Relaxed structures: Fm-3m LiF(100) on F-43m ZnTe(100)

5 cells of LiF(100) on 2 of ZnTe(100), with [031] along [001]; the film is strained by −3.0% and −3.0% in the plane and +2.4% along its normal. The learned potential PET-MAD placed the film on the substrate, for up to three pairs of terminations. DFT then relaxed up to 6 Å on each side of the interface, with the rest of the substrate held and the rest of the film rigid, and the same atoms of each slab alone.

The interface (45 F, 45 Li, 12 Te and 12 Zn atoms), relaxed in r2SCAN+rVV10:
114
Lattice="4.303 4.303 0 -4.303 4.303 0 0 0 48" pbc="T T F"
Zn -0.003 0.005 6.567
Te 0.002 2.439 6.615
Te 0.004 6.177 6.611
Zn -2.15 2.154 8.206
Zn -2.147 6.455 8.204
Te -2.165 4.304 9.742
Te 2.165 4.303 9.741
Zn 0 0 11.266
Zn 0 4.303 11.266
Te 0 2.151 12.788
Te 0 6.455 12.788
Zn -2.151 2.151 14.309
Zn 2.151 2.151 14.309
Te -2.151 4.303 15.83
Te 2.151 4.303 15.83
Zn 0 0 17.352
Zn 0 4.303 17.352
Te 0.007 2.159 18.874
Te -0.003 6.446 18.873
Zn -2.148 6.451 20.41
Zn 2.153 6.452 20.391
Te -2.395 4.288 21.969
Te 2.404 4.312 21.967
Zn 0.005 4.288 22.585
F 0.012 4.25 24.83
Li 0.014 8.551 25.149
F -0.833 1.686 25.189
Li 0.892 2.5 25.226
Li -1.749 3.381 25.163
Li 1.777 5.116 25.156
Li -0.866 5.997 25.23
F 0.86 6.812 25.184
F 2.588 3.382 25.258
F -2.561 5.114 25.266
Li -0.85 1.661 27.186
F 0.862 2.548 27.225
F -1.687 3.39 27.205
Li 2.599 3.39 27.203
Li -2.573 5.105 27.204
F 1.715 5.105 27.204
F -0.834 5.948 27.225
Li 0.878 6.835 27.189
F 0.014 8.55 27.239
Li 0.013 4.247 27.32
F 0.877 6.827 29.25
Li 0.014 8.551 29.236
F -0.848 1.667 29.25
Li 0.876 2.518 29.255
Li -1.713 3.383 29.259
F 2.593 3.387 29.25
F 0.014 4.247 29.262
F -2.564 5.107 29.251
Li 1.742 5.112 29.253
Li -0.848 5.978 29.256
Li -0.846 1.665 31.274
F 0.875 2.526 31.274
F -1.706 3.386 31.274
Li 2.597 3.386 31.274
Li 0.015 4.247 31.274
Li -2.567 5.107 31.274
F 1.736 5.107 31.274
F -0.846 5.968 31.274
Li 0.875 6.829 31.274
F 0.015 8.55 31.274
F -0.846 1.665 33.304
Li 0.875 2.526 33.304
Li -1.706 3.386 33.304
F 2.597 3.386 33.304
F 0.015 4.247 33.304
F -2.567 5.107 33.304
Li 1.736 5.107 33.304
Li -0.846 5.968 33.304
F 0.875 6.829 33.304
Li 0.015 8.55 33.304
Li -0.846 1.665 35.334
F 0.875 2.526 35.334
F -1.706 3.386 35.334
Li 2.597 3.386 35.334
Li 0.015 4.247 35.334
Li -2.567 5.107 35.334
F 1.736 5.107 35.334
F -0.846 5.968 35.334
Li 0.875 6.829 35.334
F 0.015 8.55 35.334
F -0.846 1.665 37.364
Li 0.875 2.526 37.364
Li -1.706 3.386 37.364
F 2.597 3.386 37.364
F 0.015 4.247 37.364
F -2.567 5.107 37.364
Li 1.736 5.107 37.364
Li -0.846 5.968 37.364
F 0.875 6.829 37.364
Li 0.015 8.55 37.364
Li -0.843 1.665 39.407
F 0.878 2.526 39.402
F -1.704 3.386 39.402
Li 2.6 3.387 39.407
Li 0.018 4.247 39.407
Li -2.564 5.108 39.407
F 1.739 5.108 39.402
F -0.843 5.968 39.402
Li 0.878 6.829 39.407
F 0.018 8.55 39.402
Li 0.878 2.524 41.386
Li -1.704 3.385 41.386
Li 1.738 5.106 41.386
Li -0.843 5.966 41.386
Li 0.017 8.548 41.386
F -0.842 1.666 41.468
F 2.601 3.387 41.468
F 0.019 4.247 41.468
F -2.563 5.108 41.468
F 0.879 6.829 41.468

The strained slab of Fm-3m LiF(100) alone (45 F and 45 Li atoms), relaxed in r2SCAN+rVV10:
90
Lattice="4.303 4.303 0 -4.303 4.303 0 0 0 30.24" pbc="T T F"
F -0.841 1.661 6.974
Li 0.879 2.522 7.032
Li -1.701 3.381 7.034
F 2.601 3.382 6.974
F 0.019 4.242 6.973
F -2.563 5.103 6.975
Li 1.739 5.103 7.034
Li -0.841 5.962 7.032
F 0.88 6.824 6.974
Li 0.018 8.545 7.033
Li -0.842 1.661 9.014
F 0.879 2.521 9.026
F -1.702 3.382 9.026
Li 2.599 3.381 9.013
Li 0.018 4.243 9.019
Li -2.564 5.103 9.011
F 1.74 5.103 9.026
F -0.842 5.964 9.026
Li 0.879 6.824 9.014
F 0.019 8.545 9.025
F -0.843 1.661 11.058
Li 0.878 2.52 11.058
Li -1.705 3.382 11.059
F 2.6 3.382 11.058
F 0.018 4.243 11.058
F -2.564 5.103 11.058
Li 1.739 5.103 11.059
Li -0.844 5.964 11.058
F 0.878 6.824 11.058
Li 0.017 8.545 11.058
Li -0.843 1.661 13.09
F 0.878 2.522 13.09
F -1.704 3.382 13.09
Li 2.599 3.382 13.09
Li 0.017 4.243 13.09
Li -2.565 5.104 13.09
F 1.738 5.104 13.09
F -0.844 5.964 13.09
Li 0.878 6.825 13.09
F 0.017 8.546 13.09
F -0.843 1.661 15.12
Li 0.878 2.522 15.12
Li -1.704 3.382 15.12
F 2.599 3.382 15.12
F 0.017 4.243 15.12
F -2.565 5.104 15.12
Li 1.738 5.104 15.12
Li -0.844 5.964 15.12
F 0.878 6.825 15.12
Li 0.017 8.546 15.12
Li -0.843 1.661 17.15
F 0.878 2.522 17.15
F -1.704 3.382 17.15
Li 2.599 3.382 17.15
Li 0.017 4.243 17.15
Li -2.565 5.104 17.15
F 1.738 5.104 17.15
F -0.844 5.964 17.15
Li 0.878 6.825 17.15
F 0.017 8.546 17.15
F -0.843 1.661 19.18
Li 0.878 2.522 19.18
Li -1.704 3.382 19.18
F 2.599 3.382 19.18
F 0.017 4.243 19.18
F -2.565 5.104 19.18
Li 1.738 5.104 19.18
Li -0.844 5.964 19.18
F 0.878 6.825 19.18
Li 0.017 8.546 19.18
Li -0.841 1.662 21.223
F 0.881 2.522 21.217
F -1.701 3.383 21.217
Li 2.602 3.383 21.223
Li 0.02 4.244 21.223
Li -2.562 5.104 21.223
F 1.741 5.104 21.217
F -0.841 5.965 21.217
Li 0.881 6.825 21.223
F 0.02 8.546 21.217
Li 0.88 2.52 23.202
Li -1.702 3.381 23.202
Li 1.741 5.102 23.202
Li -0.841 5.963 23.202
Li 0.02 8.545 23.202
F -0.84 1.662 23.283
F 2.603 3.383 23.283
F 0.021 4.244 23.283
F -2.561 5.104 23.283
F 0.882 6.825 23.283

The interface (45 F, 45 Li, 12 Te and 12 Zn atoms), relaxed in r2SCAN+rVV10:
114
Lattice="4.303 4.303 0 -4.303 4.303 0 0 0 51.84" pbc="T T F"
Te 0.006 6.438 6.778
Zn -1.569 6.461 8.705
Zn 1.576 6.464 8.71
Te -2.152 4.312 10.101
Te 2.153 4.307 10.099
Zn 0 0.021 11.64
Zn 0.001 4.281 11.637
Te 0 2.151 13.151
Te 0 6.455 13.151
Zn -2.151 2.151 14.672
Zn 2.151 2.151 14.672
Te -2.151 4.303 16.194
Te 2.151 4.303 16.194
Zn 0 0 17.715
Zn 0 4.303 17.715
Te 0 2.151 19.236
Te 0 6.455 19.236
Zn -2.129 6.446 20.756
Zn 2.13 6.452 20.753
Te -2.148 4.295 22.296
Te 2.151 4.298 22.288
Zn -0.004 0.573 23.696
Zn 0.005 3.707 23.7
Te 0.027 2.137 25.628
F -1.16 6.805 28.746
F -0.3 0.776 28.759
Li 1.427 1.64 28.804
Li -1.171 2.499 28.807
F 0.557 3.363 28.762
F -2.023 4.221 28.751
Li 2.28 4.22 28.805
Li -0.304 5.084 28.812
F 1.417 5.939 28.751
Li 0.561 7.66 28.809
Li -0.301 0.779 30.792
F 1.421 1.639 30.803
F -1.163 2.499 30.803
Li 0.558 3.359 30.796
Li -2.023 4.22 30.792
F 2.281 4.22 30.804
F -0.302 5.082 30.805
Li 1.42 5.94 30.794
Li -1.162 6.803 30.799
F 0.56 7.662 30.804
F -0.301 0.778 32.833
Li 1.42 1.637 32.835
Li -1.162 2.499 32.837
F 0.559 3.359 32.833
F -2.022 4.22 32.834
Li 2.281 4.221 32.836
Li -0.302 5.08 32.835
F 1.42 5.941 32.834
F -1.162 6.802 32.833
Li 0.56 7.663 32.834
Li -0.301 0.778 34.865
F 1.42 1.638 34.865
F -1.162 2.499 34.865
Li 0.559 3.36 34.865
Li -2.022 4.22 34.865
F 2.281 4.22 34.865
F -0.301 5.081 34.865
Li 1.42 5.941 34.865
Li -1.162 6.802 34.865
F 0.559 7.662 34.865
F -0.301 0.778 36.895
Li 1.42 1.638 36.895
Li -1.162 2.499 36.895
F 0.559 3.36 36.895
F -2.022 4.22 36.895
Li 2.281 4.22 36.895
Li -0.301 5.081 36.895
F 1.42 5.941 36.895
F -1.162 6.802 36.895
Li 0.559 7.662 36.895
Li -0.301 0.778 38.925
F 1.42 1.638 38.925
F -1.162 2.499 38.925
Li 0.559 3.36 38.925
Li -2.022 4.22 38.925
F 2.281 4.22 38.925
F -0.301 5.081 38.925
Li 1.42 5.941 38.925
Li -1.162 6.802 38.925
F 0.559 7.662 38.925
F -0.301 0.778 40.955
Li 1.42 1.638 40.955
Li -1.162 2.499 40.955
F 0.559 3.36 40.955
F -2.022 4.22 40.955
Li 2.281 4.22 40.955
Li -0.301 5.081 40.955
F 1.42 5.941 40.955
F -1.162 6.802 40.955
Li 0.559 7.662 40.955
Li -0.298 0.778 42.998
F 1.423 1.639 42.993
F -1.159 2.499 42.993
Li 0.562 3.36 42.998
Li -2.019 4.221 42.998
F 2.283 4.22 42.993
F -0.298 5.081 42.993
Li 1.423 5.942 42.998
Li -1.159 6.802 42.998
F 0.562 7.663 42.993
Li 1.422 1.637 44.977
Li -1.159 2.498 44.977
Li 2.283 4.219 44.977
Li -0.299 5.079 44.977
Li 0.562 7.661 44.977
F -0.297 0.778 45.059
F 0.563 3.36 45.059
F -2.018 4.221 45.059
F 1.424 5.942 45.059
F -1.158 6.803 45.059
